Relaxed structures: P4/nmm LaSF(001) on I-42d MgGeAs2(110)

8 cells of LaSF(001) on 3 of MgGeAs2(110), with [010] along [1-10]; the film is strained by +4.1% and +2.8% in the plane and −3.8% along its normal. The learned potential PET-MAD placed the film on the substrate, for up to three pairs of terminations. DFT then relaxed up to 6 Å on each side of the interface, with the rest of the substrate held and the rest of the film rigid, and the same atoms of each slab alone.

The interface (66 As, 48 F, 33 Ge, 48 La, 33 Mg and 48 S atoms), relaxed in r2SCAN+rVV10:
276
Lattice="5.0837 6.695 0 -15.7672 6.695 0 0 0 56" pbc="T T F"
As -13.299 7.33 7.108
As -6.349 7.33 7.108
As 0.602 7.33 7.108
As -8.681 4.189 7.479
As -1.731 4.189 7.479
As -10.548 10.884 7.479
Mg -4.134 3.087 7.883
Mg -12.951 9.782 7.883
Mg -6.001 9.782 7.883
Ge -15.278 6.536 7.974
Ge -8.328 6.536 7.974
Ge -1.378 6.536 7.974
As -1.062 0.876 9.486
Mg -12.343 6.704 9.505
Mg -5.393 6.704 9.505
Mg 1.557 6.704 9.505
As -9.879 7.571 9.486
As -2.928 7.571 9.486
Ge -0.911 3.312 9.601
Ge -9.728 10.007 9.601
Ge -2.778 10.007 9.601
As -5.563 4.115 9.768
As 1.388 4.115 9.768
As -7.429 10.809 9.768
As -9.019 4.086 11.62
As -2.069 4.086 11.62
As -10.886 10.781 11.62
Ge -4.387 3.351 11.747
Mg -8.826 6.686 11.737
Mg -1.876 6.686 11.737
Mg 5.074 6.686 11.737
Ge -13.204 10.046 11.747
Ge -6.253 10.046 11.747
As -13.316 7.608 11.804
As -6.366 7.608 11.804
As 0.585 7.608 11.804
As -5.448 4.267 13.731
As 1.503 4.267 13.731
As -7.314 10.962 13.731
Mg -7.884 3.348 13.835
Mg -0.933 3.348 13.835
Ge -12.292 6.695 13.835
Ge -5.342 6.695 13.835
Ge 1.609 6.695 13.835
Mg -9.75 10.043 13.835
As -1.165 0.754 13.939
As -9.982 7.449 13.939
As -3.032 7.449 13.939
As -13.457 7.449 15.833
As -6.507 7.449 15.833
As 0.444 7.449 15.833
Ge 0 0 15.936
Mg -4.408 3.347 15.936
Mg 2.542 3.348 15.936
Ge -8.817 6.695 15.936
Ge -1.867 6.695 15.936
Mg -6.275 10.043 15.936
As -8.923 4.267 16.04
As -1.973 4.267 16.04
As -10.79 10.962 16.04
As -1.039 0.92 17.934
As -9.856 7.614 17.934
As -2.906 7.614 17.934
Ge -7.884 3.348 18.038
Ge -0.933 3.348 18.038
Mg -12.292 6.695 18.038
Mg -5.342 6.695 18.038
Mg 1.609 6.695 18.038
Ge -9.75 10.043 18.038
As -5.573 4.102 18.142
As 1.377 4.102 18.142
As -7.44 10.797 18.142
As -9.049 4.102 20.036
As -2.098 4.102 20.036
As -10.915 10.797 20.036
Mg 0 0 20.14
Ge -4.408 3.347 20.14
Ge 2.542 3.348 20.14
Mg -8.817 6.695 20.14
Mg -1.867 6.695 20.14
Ge -6.275 10.043 20.14
As -13.331 7.614 20.243
As -6.381 7.614 20.243
As 0.569 7.615 20.243
As -5.448 4.267 22.137
As 1.503 4.267 22.137
As -7.314 10.962 22.137
Mg -7.884 3.348 22.241
Mg -0.933 3.348 22.241
Ge -12.292 6.695 22.241
Ge -5.342 6.695 22.241
Ge 1.609 6.695 22.241
Mg -9.75 10.043 22.241
As -1.165 0.754 22.345
As -9.982 7.449 22.345
As -3.032 7.449 22.345
As -13.481 7.471 24.158
As 0.377 7.524 24.205
Ge -8.79 6.677 24.349
As -6.446 7.385 24.315
Mg -13.178 10.017 24.27
Mg -6.198 10.004 24.331
Ge -10.651 13.365 24.259
As -2.046 4.296 24.438
Ge -1.929 6.742 24.421
As -10.809 10.981 24.376
Mg -4.545 3.448 24.502
As -8.817 4.229 24.576
As -1.007 0.87 26.201
Mg 1.694 6.588 26.187
As -9.993 7.677 26.201
Ge -0.831 3.264 26.276
Mg -12.385 6.727 26.342
Ge -9.793 10.071 26.351
As -7.544 10.876 26.401
As 1.442 4.037 26.46
As -2.913 7.598 26.57
Ge -7.912 3.389 26.738
Mg -5.425 6.734 26.703
As -5.522 4.083 26.947
Ge -13.126 9.793 28.335
Mg 0.012 0.086 28.435
Ge -3.942 2.829 28.444
As -1.723 3.816 28.422
Mg -1.355 6.442 28.419
Ge -6.497 10.064 28.384
As -10.909 10.8 28.391
As -9.347 4.36 28.541
Mg -9.166 7.051 28.53
As 1.133 7.168 28.567
As -13.222 7.45 28.612
As -6.643 7.724 28.763
S -7.524 11.016 30.431
S 2.061 3.772 30.561
S -10.166 7.752 30.741
S -0.485 0.366 30.837
S -3.88 3.041 30.828
S -1.356 6.266 30.929
S -6.927 5.227 31.024
S -4.307 8.63 31.177
La -0.843 3.291 31.529
La 1.709 6.655 31.523
La -13.166 7.401 31.543
La -10.623 10.703 31.473
La -9.8 4.826 31.594
La -7.287 8.189 31.617
La -4.138 5.823 31.809
La -1.588 9.14 31.845
F 0.926 2.035 33.049
F 0.523 4.889 33.041
F -11.601 6.127 33.047
F -11.943 9.114 32.993
F -9.019 9.58 33.04
F -9.328 12.365 32.962
F -2.085 1.623 33.081
F 3.421 5.263 33.054
F 0.178 7.852 33.138
F -2.411 4.441 33.152
F -8.665 6.596 33.204
F -6.163 9.989 33.162
F -8.262 3.701 33.304
F -5.286 4.047 33.284
F -5.758 7.002 33.273
F -2.743 7.379 33.343
La -0.384 0.304 34.603
La 2.172 3.661 34.641
La -10.279 7.828 34.638
La -3.676 2.822 34.717
La -7.003 5.345 34.699
La -1.125 6.147 34.692
La -4.466 8.697 34.669
La -7.743 11.182 34.663
S -0.759 3.24 35.437
S -9.914 4.914 35.437
S -4.066 5.751 35.437
S 1.782 6.588 35.437
S -13.22 7.425 35.437
S -7.372 8.261 35.437
S -1.524 9.098 35.437
S -10.678 10.772 35.437
S -0.377 0.311 37.53
S -3.683 2.822 37.53
S 2.165 3.659 37.53
S -6.989 5.332 37.53
S -1.141 6.169 37.53
S -10.296 7.843 37.53
S -4.447 8.68 37.53
S -7.754 11.191 37.53
La -0.76 3.24 38.294
La -9.915 4.914 38.294
La -4.067 5.751 38.294
La 1.782 6.588 38.294
La -13.221 7.425 38.294
La -7.373 8.261 38.294
La -1.525 9.098 38.294
La -10.679 10.772 38.294
F -2.031 1.565 39.823
F 0.893 1.987 39.815
F -8.262 3.66 39.815
F -5.337 4.076 39.823
F -2.413 4.497 39.815
F 0.511 4.913 39.823
F 3.435 5.334 39.815
F -11.568 6.171 39.815
F -8.643 6.587 39.823
F -5.72 7.008 39.815
F -2.795 7.423 39.823
F 0.128 7.845 39.815
F -11.95 9.097 39.823
F -9.026 9.518 39.815
F -6.101 9.934 39.823
F -9.408 12.445 39.823
La -0.376 0.314 41.342
La -3.682 2.824 41.342
La 2.166 3.661 41.342
La -6.988 5.335 41.342
La -1.14 6.172 41.342
La -10.295 7.845 41.342
La -4.446 8.682 41.342
La -7.753 11.193 41.342
S -0.759 3.24 42.107
S -9.914 4.914 42.107
S -4.066 5.751 42.107
S 1.782 6.588 42.107
S -13.22 7.425 42.107
S -7.372 8.261 42.107
S -1.524 9.098 42.107
S -10.678 10.772 42.107
S -0.377 0.311 44.2
S -3.683 2.822 44.2
S 2.165 3.659 44.2
S -6.989 5.332 44.2
S -1.141 6.169 44.2
S -10.296 7.843 44.2
S -4.447 8.68 44.2
S -7.754 11.191 44.2
La -0.76 3.238 44.964
La -9.914 4.912 44.964
La -4.066 5.749 44.964
La 1.782 6.586 44.964
La -13.221 7.423 44.964
La -7.372 8.26 44.964
La -1.524 9.097 44.964
La -10.679 10.77 44.964
F -2.028 1.563 46.508
F 0.894 1.981 46.495
F -8.261 3.655 46.495
F -5.334 4.074 46.508
F -2.412 4.491 46.495
F 0.514 4.91 46.508
F 3.436 5.328 46.495
F -11.567 6.165 46.495
F -8.641 6.584 46.508
F -5.719 7.002 46.495
F -2.792 7.421 46.508
F 0.129 7.839 46.495
F -11.947 9.095 46.508
F -9.025 9.513 46.495
F -6.099 9.932 46.508
F -9.405 12.442 46.508
La -0.376 0.306 48.042
La -3.682 2.816 48.042
La 2.166 3.653 48.042
La -6.988 5.327 48.042
La -1.14 6.164 48.042
La -10.294 7.838 48.042
La -4.446 8.675 48.042
La -7.753 11.185 48.042
S -0.762 3.241 48.881
S -9.917 4.915 48.881
S -4.069 5.752 48.881
S 1.779 6.589 48.881
S -13.223 7.426 48.881
S -7.375 8.263 48.881
S -1.527 9.1 48.881
S -10.681 10.773 48.881

The strained slab of P4/nmm LaSF(001) alone (48 F, 48 La and 48 S atoms), relaxed in r2SCAN+rVV10:
144
Lattice="5.0837 6.695 0 -15.7672 6.695 0 0 0 32" pbc="T T F"
S -0.393 0.329 6.974
S -3.699 2.838 6.974
S 2.15 3.675 6.974
S -7.004 5.349 6.974
S -1.158 6.186 6.975
S -10.312 7.86 6.974
S -4.464 8.697 6.975
S -7.77 11.208 6.975
La -0.773 3.255 7.81
La -9.929 4.928 7.81
La -4.083 5.761 7.809
La 1.769 6.603 7.81
La -13.233 7.44 7.809
La -7.386 8.275 7.81
La -1.54 9.109 7.81
La -10.692 10.787 7.809
F -2.045 1.581 9.34
F 0.88 2 9.323
F -8.275 3.673 9.323
F -5.351 4.092 9.34
F -2.427 4.51 9.323
F 0.497 4.929 9.339
F 3.421 5.348 9.323
F -11.581 6.184 9.324
F -8.658 6.602 9.34
F -5.733 7.021 9.324
F -2.81 7.44 9.34
F 0.115 7.857 9.323
F -11.964 9.113 9.34
F -9.039 9.532 9.323
F -6.117 9.95 9.339
F -9.423 12.461 9.34
La -0.391 0.326 10.842
La -3.697 2.837 10.843
La 2.151 3.673 10.842
La -7.004 5.347 10.843
La -1.156 6.184 10.842
La -10.31 7.858 10.842
La -4.462 8.694 10.843
La -7.769 11.205 10.843
S -0.774 3.255 11.618
S -9.928 4.928 11.618
S -4.08 5.765 11.618
S 1.768 6.602 11.618
S -13.235 7.439 11.618
S -7.387 8.276 11.618
S -1.538 9.113 11.618
S -10.693 10.787 11.618
S -0.391 0.326 13.711
S -3.697 2.836 13.711
S 2.151 3.673 13.711
S -7.004 5.347 13.711
S -1.156 6.184 13.711
S -10.31 7.857 13.711
S -4.462 8.694 13.711
S -7.768 11.205 13.711
La -0.775 3.255 14.476
La -9.929 4.929 14.476
La -4.081 5.765 14.476
La 1.767 6.602 14.476
La -13.236 7.439 14.476
La -7.387 8.276 14.476
La -1.539 9.113 14.476
La -10.694 10.787 14.476
F -2.045 1.58 16.005
F 0.878 2.001 15.996
F -8.276 3.675 15.996
F -5.352 4.09 16.005
F -2.428 4.512 15.996
F 0.497 4.927 16.005
F 3.42 5.348 15.996
F -11.582 6.185 15.996
F -8.658 6.601 16.005
F -5.734 7.022 15.996
F -2.81 7.438 16.005
F 0.114 7.859 15.996
F -11.964 9.112 16.005
F -9.041 9.533 15.996
F -6.116 9.949 16.005
F -9.422 12.459 16.005
La -0.39 0.328 17.523
La -3.697 2.839 17.523
La 2.152 3.676 17.523
La -7.003 5.349 17.523
La -1.155 6.186 17.523
La -10.309 7.86 17.523
La -4.461 8.697 17.523
La -7.767 11.207 17.523
S -0.774 3.255 18.289
S -9.928 4.928 18.289
S -4.08 5.765 18.289
S 1.768 6.602 18.289
S -13.235 7.439 18.289
S -7.387 8.276 18.289
S -1.538 9.113 18.289
S -10.693 10.787 18.289
S -0.391 0.326 20.382
S -3.697 2.836 20.382
S 2.151 3.673 20.382
S -7.004 5.347 20.382
S -1.156 6.184 20.382
S -10.31 7.857 20.382
S -4.462 8.694 20.382
S -7.768 11.205 20.382
La -0.774 3.253 21.145
La -9.929 4.927 21.145
La -4.081 5.763 21.145
La 1.768 6.6 21.145
La -13.235 7.437 21.145
La -7.387 8.274 21.145
La -1.539 9.111 21.145
La -10.693 10.785 21.145
F -2.043 1.577 22.689
F 0.879 1.995 22.676
F -8.275 3.669 22.676
F -5.349 4.088 22.689
F -2.427 4.506 22.676
F 0.499 4.925 22.689
F 3.421 5.343 22.676
F -11.581 6.18 22.676
F -8.655 6.599 22.689
F -5.733 7.016 22.676
F -2.807 7.436 22.689
F 0.115 7.853 22.676
F -11.961 9.109 22.689
F -9.04 9.527 22.676
F -6.113 9.946 22.689
F -9.42 12.457 22.689
La -0.39 0.32 24.223
La -3.696 2.831 24.223
La 2.152 3.668 24.223
La -7.003 5.341 24.223
La -1.154 6.178 24.223
La -10.309 7.852 24.223
La -4.461 8.689 24.223
La -7.767 11.2 24.223
S -0.777 3.256 25.062
S -9.931 4.93 25.062
S -4.083 5.767 25.062
S 1.765 6.604 25.062
S -13.238 7.44 25.062
S -7.39 8.277 25.062
S -1.541 9.114 25.062
S -10.696 10.788 25.062
